Relaxed surfaces of Br7Cs6 (P2/m)

Miller indices refer to the conventional cell with roughly a = 6.0 Å, b = 4.2 Å, c = 40.5 Å, beta = 90.9°. A slab's termination, or an adsorbate's site, needn't be the most stable one. Unless it was free, the lattice is the bulk crystal's, which may come from another functional.

A (001) slab (14 Br and 12 Cs atoms), relaxed in r2SCAN+rVV10 with the first 19 atoms held:
26
Lattice="4.2915 0 0 0 5.9814 0 0 0 53.6765" pbc="T T F"
Br 0 5.274 12.793
Cs 2.146 0.918 15.231
Br 0 3.847 15.407
Br 0 0.922 18.304
Cs 2.146 3.915 18.362
Cs 2.146 0.923 21.337
Br 0 3.914 21.359
Br 0 0.923 24.358
Cs 2.146 3.914 24.366
Cs 2.146 0.923 27.374
Br 0 3.913 27.377
Br 0 0.923 30.388
Cs 2.146 3.913 30.389
Cs 2.146 0.923 33.401
Br 0 3.913 33.403
Br 0 0.922 36.414
Cs 2.146 3.913 36.417
Cs 2.146 0.922 39.425
Br 0 3.913 39.433
Br 0 1.808 8.045
Cs 2.146 4.709 8.536
Br 0 0.62 10.713
Br 0 0.922 42.452
Cs 2.146 3.913 42.456
Cs 2.146 0.923 45.423
Br 0 3.912 45.452

A (11-6) slab (56 Br and 48 Cs atoms), relaxed in r2SCAN+rVV10 with the first 34 atoms held:
104
Lattice="7.3617 0 0 -1.2178 45.0084 0 0 0 28.6354" pbc="T T F"
Cs 4.071 42.042 12.12
Br 0.391 42.095 12.094
Cs 0.361 0.616 12.271
Br 4.093 0.476 12.382
Br 2.982 8.939 13.14
Cs 6.713 8.798 13.251
Br 5.466 12.328 13.427
Cs 1.786 12.38 13.402
Br 0.431 4.004 13.577
Br 0.535 15.841 13.61
Cs 4.215 15.822 13.62
Br 2.964 19.303 13.817
Cs 6.645 19.311 13.814
Cs 1.714 22.781 14.017
Br 5.394 22.784 14.016
Br 0.463 26.257 14.218
Cs 4.143 26.259 14.217
Cs -0.788 29.733 14.418
Br 2.892 29.734 14.418
Cs 1.641 33.211 14.618
Br 5.322 33.208 14.62
Br 0.39 36.689 14.818
Cs 4.071 36.681 14.822
Cs -0.861 40.17 15.016
Br 2.82 40.151 15.026
Br 4.141 6.979 15.058
Cs 1.569 43.612 15.233
Br 5.251 43.664 15.208
Cs 5.221 2.185 15.384
Br 1.591 2.045 15.496
Br 0.48 10.508 16.253
Cs 4.211 10.367 16.365
Br 2.964 13.897 16.541
Cs 6.646 13.949 16.516
Br 0.045 26.641 8.184
Cs 3.701 26.662 8.208
Br 2.749 30.093 8.407
Cs 6.43 30.081 8.436
Cs 1.589 33.557 8.632
Br 5.272 33.561 8.605
Br 2.189 3.619 8.758
Br 0.414 37.029 8.809
Cs 4.098 37.014 8.829
Cs -0.763 40.5 9.04
Br 2.927 40.481 8.997
Cs 1.985 43.891 9.032
Br 5.609 43.955 9.259
Br 5.668 7.302 10.041
Cs 4.013 10.726 10.206
Br 0.36 10.862 10.447
Br 3.166 2.201 10.497
Cs 6.633 14.247 10.54
Br 2.974 14.254 10.532
Cs 1.751 17.724 10.74
Br 5.428 17.742 10.734
Br 0.57 21.198 10.93
Cs 4.25 21.193 10.959
Cs -0.57 24.676 11.076
Br 3.086 24.677 11.072
Cs 1.587 28.191 11.316
Br 5.268 28.186 11.311
Br 0.391 31.653 11.501
Cs 4.073 31.652 11.503
Cs 2.966 5.759 11.576
Cs -0.837 35.12 11.703
Br 2.844 35.124 11.698
Br 6.697 5.529 11.833
Cs 1.619 38.59 11.905
Br 5.303 38.599 11.896
Cs 1.736 17.402 16.731
Br 5.414 17.393 16.739
Br 5.237 5.454 16.803
Br 0.511 20.868 16.937
Cs 4.192 20.872 16.933
Cs 1.607 5.225 17.06
Br 2.964 24.339 17.135
Cs 6.644 24.34 17.132
Cs 1.768 27.801 17.319
Br 5.449 27.806 17.324
Br 0.269 31.315 17.563
Cs 3.925 31.316 17.56
Cs -0.895 34.798 17.676
Br 2.785 34.794 17.705
Br 5.289 38.249 17.902
Cs 1.604 38.268 17.895
Br 1.407 8.782 18.138
Br 0.38 41.738 18.103
Cs 4.083 41.745 18.096
Br 4.213 0.122 18.188
Cs 0.559 0.257 18.429
Br 6.266 3.682 18.595
Br 5.107 12.037 19.377
Cs 1.37 12.101 19.604
Br 0.428 15.511 19.638
Cs 4.117 15.492 19.596
Br 2.941 18.963 19.826
Cs 6.619 18.978 19.807
Br 2.384 7.364 19.877
Cs 1.765 22.434 20.004
Br 5.445 22.43 20.03
Br 0.606 25.899 20.229
Cs 4.286 25.911 20.2
Cs -0.346 29.33 20.428
Br 3.309 29.351 20.452

A (113) slab (56 Br and 48 Cs atoms), relaxed in r2SCAN+rVV10 with the first 39 atoms held:
104
Lattice="7.3617 0 0 -0.7871 41.706 0 0 0 29.6862" pbc="T T F"
Cs 2.072 19.634 12.427
Br 5.753 19.633 12.427
Br 3.251 7.057 12.563
Cs 6.933 7.113 12.579
Cs -0.358 28.807 13.158
Br 3.323 28.815 13.16
Br 0.822 16.266 13.304
Cs 4.502 16.263 13.303
Cs 1.997 3.631 13.421
Br 5.627 3.81 13.432
Br 6.787 1.069 13.537
Br -0.212 40.637 13.801
Br 0.947 37.896 13.906
Cs 4.578 38.075 13.917
Cs 2.072 25.443 14.035
Br 5.753 25.44 14.034
Br 3.252 12.891 14.178
Cs 6.932 12.899 14.18
Cs -0.359 34.593 14.759
Br 3.323 34.649 14.775
Br 0.821 22.073 14.911
Cs 4.502 22.072 14.911
Cs 2.001 9.515 15.053
Br 5.682 9.536 15.058
Br 5.753 31.24 15.64
Cs 2.072 31.261 15.646
Br 3.251 18.702 15.787
Cs 6.932 18.704 15.788
Br 0.749 6.126 15.923
Cs 4.431 6.182 15.939
Br 0.821 27.885 16.52
Cs 4.502 27.877 16.518
Cs 2.001 15.332 16.663
Br 5.681 15.335 16.664
Cs 6.857 2.7 16.781
Br 3.125 2.879 16.793
Br 4.285 0.139 16.897
Br 4.648 39.707 17.162
Br 5.807 36.966 17.266
Cs 1.651 23.878 8.21
Br 5.359 23.898 8.185
Br 2.935 11.372 8.335
Cs 6.584 11.324 8.372
Br 2.976 33.063 8.913
Cs 6.621 33.085 8.946
Br 0.737 20.557 9.079
Cs 4.419 20.571 9.106
Cs 2.032 8.043 9.245
Br 5.692 7.988 9.231
Cs 2.058 29.755 9.846
Br 5.737 29.757 9.824
Cs 4.803 4.548 10.027
Br 3.321 17.206 9.966
Cs 7.003 17.214 9.995
Br 1.045 4.739 10.082
Br 2.292 1.873 10.218
Br 2.56 41.357 10.38
Br 3.559 38.705 10.471
Br 0.984 26.365 10.645
Cs -0.18 39.043 10.587
Cs 4.691 26.368 10.651
Cs 2.235 13.83 10.794
Br 5.889 13.826 10.791
Cs 2.292 35.469 11.402
Br 5.971 35.605 11.375
Br 3.22 22.992 11.559
Cs 6.901 22.985 11.565
Cs 4.425 10.43 11.709
Br 0.749 10.454 11.708
Br 0.815 32.162 12.289
Cs 4.505 32.164 12.309
Cs 2.055 37.145 17.331
Cs -0.354 24.525 17.375
Br 3.328 24.516 17.383
Br 0.844 11.971 17.534
Cs 4.524 11.992 17.521
Br 0.808 33.717 18.119
Cs 4.487 33.672 18.126
Cs 1.843 21.139 18.294
Br 5.55 21.137 18.301
Br 3.059 8.617 18.45
Cs 6.704 8.589 18.438
Br 3.102 30.31 19.022
Cs 6.758 30.337 19.024
Br 0.752 17.76 19.126
Cs 4.431 17.755 19.093
Cs 1.924 5.3 19.237
Br 5.585 5.15 19.252
Cs 2.071 26.921 19.823
Br 5.758 26.945 19.858
Br 3.332 14.414 20.013
Cs 7.01 14.396 19.981
Cs 4.378 1.753 20.115
Br 0.639 2.103 20.243
Br 0.82 41.165 20.357
Br 1.84 38.929 20.523
Br 3.076 36.028 20.632
Cs 4.869 23.626 20.728
Cs -0.673 36.212 20.673
Br 1.161 23.603 20.757
Cs 2.408 11.102 20.886
Br 6.063 11.061 20.9
Cs 2.259 32.749 21.465
Br 5.937 32.809 21.473

A (113) slab (56 Br and 48 Cs atoms), relaxed in r2SCAN+rVV10 with the first 40 atoms held:
104
Lattice="7.3617 0 0 -0.7871 41.706 0 0 0 29.24" pbc="T T F"
Cs -0.358 28.807 12.428
Br 3.323 28.815 12.431
Br 0.822 16.266 12.574
Cs 4.502 16.263 12.574
Cs 1.997 3.631 12.691
Br 5.627 3.81 12.703
Br 6.787 1.069 12.808
Br -0.212 40.637 13.072
Br 0.947 37.896 13.176
Cs 4.578 38.075 13.188
Cs 2.072 25.443 13.306
Br 5.753 25.44 13.305
Br 3.252 12.891 13.449
Cs 6.932 12.899 13.451
Cs -0.359 34.593 14.03
Br 3.323 34.649 14.046
Br 0.821 22.073 14.182
Cs 4.502 22.072 14.182
Cs 2.001 9.515 14.323
Br 5.682 9.536 14.329
Br 5.753 31.24 14.911
Cs 2.072 31.261 14.917
Br 3.251 18.702 15.058
Cs 6.932 18.704 15.058
Br 0.749 6.126 15.194
Cs 4.431 6.182 15.21
Br 0.821 27.885 15.791
Cs 4.502 27.877 15.789
Cs 2.001 15.332 15.934
Br 5.681 15.335 15.935
Cs 6.857 2.7 16.052
Br 3.125 2.879 16.064
Br 4.285 0.139 16.168
Br 4.648 39.707 16.432
Br 5.807 36.966 16.537
Cs 2.076 37.145 16.549
Cs -0.43 24.513 16.667
Br 3.251 24.51 16.666
Br 0.75 11.96 16.809
Cs 4.431 11.968 16.812
Br 2.94 33.054 8.18
Cs 6.584 33.076 8.213
Br 0.441 20.528 8.332
Cs 4.097 20.512 8.362
Cs 1.829 8.013 8.513
Br 5.513 7.963 8.5
Cs 1.991 29.738 9.102
Br 5.673 29.743 9.086
Br 3.177 17.19 9.228
Cs 4.753 4.56 9.306
Cs 6.858 17.201 9.255
Br 1.003 4.735 9.362
Br 2.265 1.853 9.493
Br 3.549 38.711 9.743
Br 2.545 41.345 9.652
Cs -0.194 39.037 9.86
Br 0.887 26.379 9.966
Cs 4.572 26.394 10.001
Cs 2.084 13.848 10.145
Br 5.76 13.832 10.111
Br 5.956 35.605 10.641
Cs 2.277 35.464 10.67
Cs -0.211 23.002 10.796
Br 3.445 23.007 10.789
Cs 4.707 10.443 10.94
Br 1.001 10.469 10.944
Br 0.797 32.159 11.555
Cs 4.487 32.158 11.577
Cs 1.977 19.617 11.713
Br 5.657 19.622 11.706
Cs 6.953 7.103 11.845
Br 3.271 7.06 11.857
Br 0.802 33.716 17.383
Cs 4.482 33.673 17.395
Cs 2.095 21.158 17.527
Br 5.777 21.154 17.534
Br 3.276 8.617 17.685
Cs 6.947 8.618 17.663
Br 3.072 30.306 18.296
Cs 6.728 30.333 18.3
Cs 4.284 17.774 18.444
Br 0.628 17.768 18.451
Br 5.479 5.17 18.599
Cs 1.796 5.312 18.57
Cs 1.989 26.928 19.095
Br 5.674 26.944 19.129
Cs 6.863 14.381 19.239
Br 3.186 14.397 19.274
Cs 4.267 1.738 19.38
Br 0.524 2.065 19.497
Br 0.74 41.136 19.588
Br 1.808 38.923 19.747
Br 3.07 36.04 19.878
Cs -0.68 36.215 19.934
Br 0.896 23.586 20.012
Cs 4.577 23.575 19.985
Cs 2.082 11.038 20.138
Br 5.761 11.032 20.154
Cs 2.243 32.763 20.727
Br 5.922 32.813 20.74
Br 3.632 20.248 20.908
Cs -0.024 20.264 20.878
Cs 4.85 7.699 21.027
Br 1.133 7.722 21.06

A (110) slab (42 Br and 36 Cs atoms), relaxed in r2SCAN+rVV10 with the first 26 atoms held:
78
Lattice="7.3617 0 0 -0.9307 40.1995 0 0 0 25.7214" pbc="T T F"
Cs 6.857 3.394 11.71
Br 3.125 3.571 11.676
Br 3.18 9.521 11.814
Cs 6.861 9.5 11.814
Br 3.18 15.538 11.914
Cs 6.861 15.535 11.914
Br 3.18 21.564 12.014
Cs 6.86 21.562 12.014
Cs -0.501 27.585 12.114
Br 3.179 27.593 12.114
Cs -0.502 33.588 12.213
Br 3.18 33.646 12.215
Br 4.285 0.944 12.465
Br 4.504 39.14 13.257
Br 5.609 6.438 13.506
Cs 1.93 6.496 13.508
Cs 1.929 12.499 13.607
Br 5.61 12.491 13.607
Cs 1.929 18.522 13.707
Br 5.61 18.52 13.707
Cs 1.929 24.548 13.807
Br 5.609 24.545 13.807
Cs 1.928 30.584 13.907
Br 5.609 30.562 13.907
Br 5.664 36.513 14.045
Cs 1.932 36.689 14.012
Br 5.692 3.624 8.172
Cs 2.077 3.408 8.272
Br 5.432 9.573 8.339
Cs 1.725 9.545 8.374
Br 5.408 15.595 8.435
Cs 1.705 15.589 8.471
Br 5.408 21.622 8.535
Cs 1.705 21.619 8.57
Br 5.408 27.655 8.638
Cs 1.707 27.649 8.671
Cs 1.751 33.688 8.741
Br 5.449 33.716 8.767
Br 6.898 1 8.945
Br -0.174 39.188 9.657
Br 0.97 6.467 9.969
Cs 4.67 6.549 10.017
Br 0.876 12.544 10.099
Cs 4.582 12.555 10.112
Br 0.874 18.578 10.198
Cs 4.58 18.579 10.211
Br 0.874 24.606 10.298
Cs 4.58 24.607 10.311
Br 0.886 30.638 10.395
Cs 4.587 30.646 10.408
Br 1.035 36.622 10.542
Cs 4.692 36.755 10.488
Cs 4.097 3.328 15.233
Br 0.392 3.461 15.179
Br 0.541 9.446 15.327
Cs 4.202 9.438 15.314
Br 0.553 15.478 15.423
Cs 4.21 15.476 15.41
Br 0.553 21.506 15.523
Cs 4.209 21.504 15.51
Br 0.551 27.539 15.623
Cs 4.207 27.528 15.61
Cs 4.119 33.535 15.705
Br 0.458 33.616 15.753
Br 1.602 0.895 16.064
Br 1.891 39.084 16.776
Br 3.34 6.368 16.955
Cs 7.038 6.396 16.98
Cs -0.279 12.434 17.05
Br 3.381 12.429 17.083
Cs -0.278 18.464 17.151
Br 3.382 18.461 17.186
Cs -0.277 24.495 17.251
Br 3.381 24.488 17.286
Cs -0.297 30.538 17.347
Br 3.358 30.511 17.382
Cs -0.649 36.675 17.45
Br 3.098 36.46 17.55

A (11-3) slab (56 Br and 48 Cs atoms), relaxed in r2SCAN+rVV10 with the first 41 atoms held:
104
Lattice="7.3617 0 0 -1.0743 41.3697 0 0 0 30.026" pbc="T T F"
Cs 6.717 18.149 12.56
Br 3.036 18.152 12.559
Cs -0.713 39.971 12.629
Br 3.018 39.809 12.705
Br 0.606 8.924 13.012
Cs 4.288 8.981 12.999
Br 0.534 30.691 13.092
Cs 4.215 30.683 13.094
Br 6.643 3.345 13.394
Cs 1.785 21.492 13.54
Br 5.466 21.49 13.54
Br 3.036 12.305 13.983
Cs 6.717 12.284 13.989
Cs -0.717 34.038 14.071
Br 2.964 34.017 14.076
Br 0.534 24.832 14.52
Cs 4.215 24.831 14.52
Br 0.431 1.607 14.666
Cs 1.785 15.639 14.966
Br 5.466 15.631 14.967
Br 5.394 37.398 15.048
Cs 1.712 37.341 15.06
Cs 6.713 6.351 15.431
Br 2.982 6.513 15.354
Cs -0.717 28.173 15.5
Br 2.964 28.17 15.501
Br 0.534 18.977 15.947
Cs 4.215 18.974 15.947
Cs 4.147 40.797 16.016
Br 0.517 40.635 16.093
Br 5.466 9.75 16.4
Cs 1.786 9.806 16.387
Cs 1.713 31.508 16.482
Br 5.394 31.516 16.48
Br 4.141 4.171 16.781
Br 2.964 22.315 16.928
Cs 6.645 22.317 16.927
Br 0.535 13.131 17.371
Cs 4.215 13.11 17.376
Br 0.462 34.842 17.464
Cs 4.143 34.863 17.459
Br 2.658 14.009 8.195
Cs 6.314 14.042 8.212
Br 0.579 4.867 8.565
Cs 4.307 4.707 8.71
Br 0.163 26.547 8.721
Cs 3.817 26.574 8.754
Cs 1.708 17.317 9.214
Br 5.388 17.327 9.186
Cs 1.825 39.121 9.308
Br 5.505 39.069 9.331
Br 3.151 8.056 9.647
Cs 6.837 8.143 9.653
Br 2.9 29.861 9.721
Cs 6.584 29.851 9.746
Br 1.777 2.532 10.011
Br 0.602 20.646 10.175
Cs 4.287 20.651 10.205
Cs 2.019 11.454 10.567
Br 5.67 11.472 10.564
Cs 1.818 33.193 10.74
Br 5.5 33.172 10.705
Cs -0.495 24.011 11.108
Br 3.16 23.997 11.101
Br 2.956 0.773 11.284
Br 0.515 14.81 11.591
Cs 4.197 14.835 11.593
Cs 4.546 36.531 11.603
Br 0.823 36.553 11.629
Br 5.474 5.699 11.956
Cs 1.84 5.527 12.05
Br 5.374 27.348 12.122
Cs 1.693 27.369 12.13
Cs 1.808 25.648 17.892
Br 5.49 25.641 17.898
Br 5.226 2.396 18.084
Br 2.802 16.446 18.394
Cs 6.459 16.474 18.379
Cs -0.707 38.165 18.446
Br 2.982 38.217 18.417
Br 0.11 7.293 18.795
Cs 3.819 7.099 18.883
Br 0.337 28.997 18.922
Cs 3.994 29.011 18.916
Cs 1.708 19.832 19.283
Br 5.388 19.806 19.313
Br 6.29 0.108 19.504
Cs 2.514 0.344 19.47
Br 2.933 10.543 19.752
Cs 6.596 10.667 19.768
Cs -0.792 32.37 19.821
Br 2.891 32.356 19.847
Br 1.09 5.179 20.218
Br 0.61 23.133 20.3
Cs 4.291 23.158 20.275
Cs 2.071 13.888 20.739
Br 5.713 13.928 20.764
Cs 1.779 35.719 20.792
Br 5.455 35.675 20.849
Cs -0.311 26.435 21.271
Br 3.344 26.446 21.295
Br 2.107 3.385 21.523
Br 0.793 39.034 21.769
Cs 4.488 38.974 21.85

A (11-6) slab (56 Br and 48 Cs atoms), relaxed in r2SCAN+rVV10 with the first 35 atoms held:
104
Lattice="7.3617 0 0 -1.2178 45.0084 0 0 0 28.6373" pbc="T T F"
Cs 1.57 38.25 12.11
Br 5.25 38.258 12.106
Br 1.64 8.548 12.347
Br 0.319 41.72 12.314
Cs 3.999 41.739 12.304
Cs 0.285 0.172 12.522
Br 3.967 0.224 12.496
Cs 2.72 3.754 12.673
Br 6.451 3.614 12.784
Br 5.34 12.077 13.542
Cs 1.71 11.936 13.653
Br 0.462 15.466 13.829
Cs 4.144 15.519 13.804
Br 2.79 7.142 13.979
Br 2.893 18.979 14.012
Cs 6.574 18.96 14.022
Cs 1.642 22.449 14.216
Br 5.323 22.441 14.22
Br 0.391 25.922 14.418
Cs 4.072 25.919 14.419
Br 2.821 29.396 14.62
Cs 6.502 29.397 14.619
Cs 1.57 32.871 14.821
Br 5.251 32.873 14.82
Br 0.319 36.346 15.022
Cs 4 36.349 15.02
Cs -0.932 39.82 15.224
Br 2.749 39.827 15.22
Cs 1.498 43.308 15.418
Br 5.179 43.289 15.428
Br 6.5 10.117 15.461
Cs 5.145 1.741 15.636
Br 1.465 1.794 15.61
Cs 0.218 5.323 15.787
Br 3.949 5.183 15.898
Cs 1.181 22.845 8.209
Br 4.888 22.829 8.188
Br 0.231 26.279 8.409
Cs 3.912 26.27 8.435
Cs 6.427 29.748 8.631
Br 2.746 29.753 8.605
Cs 1.548 33.217 8.828
Br 5.229 33.222 8.804
Br 0.339 36.691 9.008
Cs 4.018 36.688 9.035
Br 4.484 6.725 9.164
Cs -0.866 40.143 9.24
Br 2.811 40.163 9.218
Cs 5.565 2.017 9.438
Cs 1.608 43.63 9.45
Br 5.303 43.615 9.402
Br 1.827 2.079 9.663
Br 0.626 10.389 10.515
Cs 6.411 13.826 10.603
Br 2.75 13.982 10.85
Br 5.5 5.335 10.904
Cs 1.699 17.365 10.948
Br 5.403 17.369 10.946
Br 0.557 20.87 11.085
Cs 4.268 20.852 11.071
Br 2.755 24.373 11.315
Cs 6.433 24.378 11.315
Cs 1.559 27.842 11.501
Br 5.239 27.841 11.502
Br 0.325 31.312 11.698
Cs 4.007 31.312 11.697
Cs 5.231 8.936 11.927
Cs -0.897 34.782 11.897
Br 2.784 34.783 11.895
Br 2.734 13.581 16.74
Cs 6.468 13.605 16.789
Cs 1.511 17.135 16.941
Br 5.167 17.035 16.96
Br 0.372 20.545 17.139
Cs 4.061 20.55 17.125
Br 0.246 8.594 17.191
Br 2.896 24.007 17.327
Cs 6.576 24.013 17.315
Cs 3.993 8.357 17.505
Cs 1.402 27.513 17.553
Br 5.107 27.509 17.561
Br 0.273 30.984 17.708
Cs 3.953 30.991 17.674
Br 2.763 34.445 17.91
Cs -0.917 34.45 17.888
Cs 1.532 37.922 18.087
Br 5.21 37.916 18.111
Br 0.305 41.383 18.303
Cs 3.982 41.4 18.296
Cs -0.913 44.879 18.498
Br 2.747 44.872 18.504
Br 6.573 3.257 18.589
Br 3.784 11.898 18.595
Cs 2.919 3.394 18.831
Br 1.273 6.809 18.989
Br 0.016 15.22 19.809
Cs 3.636 15.245 20.018
Cs 6.424 18.657 20.017
Br 2.745 18.668 20.051
Cs 1.679 22.139 20.208
Br 5.362 22.12 20.228
Br 4.88 10.507 20.287
Cs 4.452 25.551 20.432
Br 0.743 25.572 20.453

A (116) slab (56 Br and 48 Cs atoms), relaxed in r2SCAN+rVV10 with the first 52 atoms held:
104
Lattice="7.3617 0 0 -0.6436 45.625 0 0 0 26.8176" pbc="T T F"
Br 1.091 41.857 11.262
Cs 4.721 42.029 11.313
Cs -0.215 38.447 11.364
Br 3.467 38.498 11.393
Cs 2.215 35.001 11.493
Br 5.896 34.982 11.483
Br 0.965 31.515 11.6
Cs 4.646 31.508 11.596
Cs -0.286 28.033 11.708
Br 3.395 28.031 11.707
Cs 2.144 24.552 11.818
Br 5.825 24.553 11.818
Br -0.069 44.553 11.766
Br 0.893 21.072 11.928
Cs 4.574 21.073 11.928
Br 6.787 1.072 11.98
Br 3.323 17.594 12.039
Cs 7.004 17.592 12.037
Cs 2.073 14.117 12.15
Br 5.753 14.11 12.146
Br 0.822 10.643 12.263
Cs 4.503 10.624 12.253
Cs 1.997 3.596 12.433
Br 3.251 7.127 12.353
Cs 6.933 7.178 12.381
Br 5.627 3.768 12.484
Br 5.951 40.207 14.334
Cs 4.645 36.797 14.436
Cs 2.22 40.379 14.385
Br 0.965 36.848 14.464
Br 3.395 33.332 14.555
Cs -0.286 33.351 14.565
Cs 2.144 29.858 14.668
Br 5.825 29.866 14.672
Br 0.893 26.381 14.779
Cs 4.574 26.383 14.78
Br 4.791 42.903 14.837
Br 3.323 22.903 14.89
Cs 7.004 22.902 14.889
Cs 2.072 19.423 15
Br 5.753 19.422 14.999
Br 0.822 15.944 15.111
Cs 4.502 15.942 15.109
Br 3.641 45.047 15.052
Br 3.252 12.46 15.218
Cs 6.932 12.467 15.222
Cs 2.001 8.974 15.325
Br 5.682 8.993 15.335
Br 0.749 5.477 15.425
Cs 6.857 1.946 15.505
Cs 4.431 5.528 15.453
Br 3.125 2.118 15.556
Br 3.535 43.339 8.069
Cs 2.203 40.008 8.323
Cs -0.191 43.687 8.271
Br 0.981 36.6 8.423
Br 5.917 40.158 8.365
Cs 4.678 36.633 8.478
Br 3.253 0.347 8.569
Cs -0.256 33.134 8.571
Br 3.428 33.161 8.55
Cs 2.18 29.675 8.688
Br 5.857 29.671 8.656
Br 0.928 26.198 8.769
Cs 4.609 26.193 8.796
Br 2.29 2.592 8.916
Br 3.359 22.717 8.878
Cs 7.04 22.718 8.907
Cs 2.111 19.238 9.017
Br 5.793 19.241 8.989
Br 0.868 15.76 9.099
Cs 4.551 15.764 9.127
Br 3.329 12.298 9.209
Cs 7.004 12.275 9.234
Cs 4.854 5.245 9.316
Cs 2.162 8.831 9.341
Br 5.819 8.786 9.31
Br 1.103 5.439 9.414
Br 3.114 38.536 17.404
Cs 2.055 35.144 17.477
Br 5.759 35.189 17.507
Cs 6.724 38.73 17.502
Br 0.887 31.677 17.608
Cs 4.574 31.7 17.584
Cs -0.335 28.211 17.691
Br 3.349 28.215 17.719
Cs 2.105 24.737 17.801
Br 5.785 24.734 17.828
Br 0.858 21.258 17.94
Cs 4.538 21.257 17.911
Br 1.926 41.383 17.901
Br 3.288 17.777 18.049
Cs 6.969 17.782 18.022
Cs 2.037 14.3 18.13
Cs 4.472 10.841 18.246
Br 5.721 14.305 18.162
Br 0.963 43.628 18.249
Cs 6.9 7.342 18.339
Br 0.788 10.814 18.267
Br 3.235 7.375 18.394
Cs 4.408 0.288 18.547
Br 5.661 3.817 18.453
Cs 2.013 3.967 18.494
Br 0.681 0.636 18.749

A (11-5) slab (56 Br and 48 Cs atoms), relaxed in r2SCAN+rVV10 with the first 38 atoms held:
104
Lattice="7.3617 0 0 1.2839 43.5508 0 0 0 29.337" pbc="T T F"
Br 1.783 3.444 12.296
Br 3.036 19.283 12.386
Cs 6.717 19.28 12.387
Br 7.878 42.042 12.379
Cs 1.785 22.735 12.835
Br 5.466 22.733 12.835
Cs 4.215 26.186 13.284
Br 7.896 26.187 13.284
Br 5.484 6.878 13.74
Br 2.964 29.637 13.733
Cs 6.645 29.64 13.732
Br 2.933 1.925 13.823
Cs 1.853 6.73 13.841
Cs 4.288 10.293 14.248
Cs 1.713 33.087 14.183
Br 5.394 33.095 14.18
Br 0.606 10.239 14.269
Br 7.824 36.534 14.635
Cs 4.143 36.553 14.626
Br 3.036 13.729 14.702
Cs 6.717 13.709 14.711
Br 2.893 40.024 15.068
Cs 6.572 39.97 15.089
Cs 1.785 17.175 15.154
Br 5.466 17.168 15.157
Br 6.643 4.787 15.514
Cs 1.645 43.533 15.496
Cs 4.215 20.623 15.605
Br 7.896 20.626 15.604
Br 5.377 43.385 15.597
Br 2.964 24.076 16.053
Cs 6.645 24.077 16.053
Cs 1.713 27.528 16.502
Br 5.394 27.53 16.502
Br 0.431 3.268 17.041
Br 2.982 8.221 16.958
Cs 4.143 30.982 16.95
Br 7.824 30.98 16.951
Cs 1.395 33.896 8.215
Br 5.103 33.873 8.194
Br 7.875 37.304 8.645
Br 2.645 14.522 8.725
Cs 6.3 14.545 8.739
Cs 4.205 37.305 8.676
Cs 6.998 40.761 8.974
Br 4.695 1.966 9.073
Br 3.262 40.713 9.129
Cs 1.683 17.939 9.214
Br 5.363 17.953 9.183
Br 7.892 21.398 9.637
Cs 4.211 21.394 9.663
Br 3.009 24.842 10.085
Cs 6.69 24.838 10.113
Br 5.511 28.278 10.538
Br 0.633 5.511 10.558
Cs 1.831 28.273 10.571
Br 5.675 0.426 10.695
Cs 4.371 5.287 10.662
Cs 4.403 31.733 10.938
Br 8.057 31.736 10.935
Br 3.143 8.853 11.1
Cs 6.823 8.907 11.061
Br 2.925 35.199 11.418
Cs 6.598 35.217 11.424
Cs 2.02 12.342 11.455
Br 5.673 12.364 11.461
Cs 1.817 38.601 11.839
Br 0.504 15.835 11.949
Cs 4.185 15.85 11.95
Br 5.502 38.686 11.857
Cs 4.175 42.179 12.229
Cs 6.685 8.084 17.107
Br 2.995 34.427 17.388
Cs 6.675 34.413 17.387
Br 5.358 11.577 17.48
Cs 1.682 11.662 17.497
Cs 4.262 15.046 17.913
Br 0.573 15.064 17.919
Cs 1.479 37.921 17.882
Br 5.187 37.899 17.876
Br 7.717 41.41 18.237
Cs 4.037 41.356 18.276
Br 2.803 18.527 18.402
Cs 6.458 18.53 18.399
Br 3.901 6.286 18.642
Cs 5.205 1.425 18.675
Br 1.581 1.201 18.779
Cs 1.667 21.989 18.766
Br 5.35 21.985 18.799
Cs 4.171 25.425 19.224
Br 7.851 25.421 19.252
Br 2.968 28.865 19.7
Cs 6.649 28.869 19.674
Cs 1.815 32.323 20.123
Br 7.598 9.55 20.208
Br 5.497 32.31 20.154
Br 4.882 4.746 20.264
Cs 3.862 9.502 20.363
Cs 4.56 35.717 20.598
Br 8.215 35.741 20.612
Br 2.985 12.958 20.692
Cs 6.655 12.958 20.661
Cs 2.103 16.367 21.122
Br 5.757 16.39 21.142
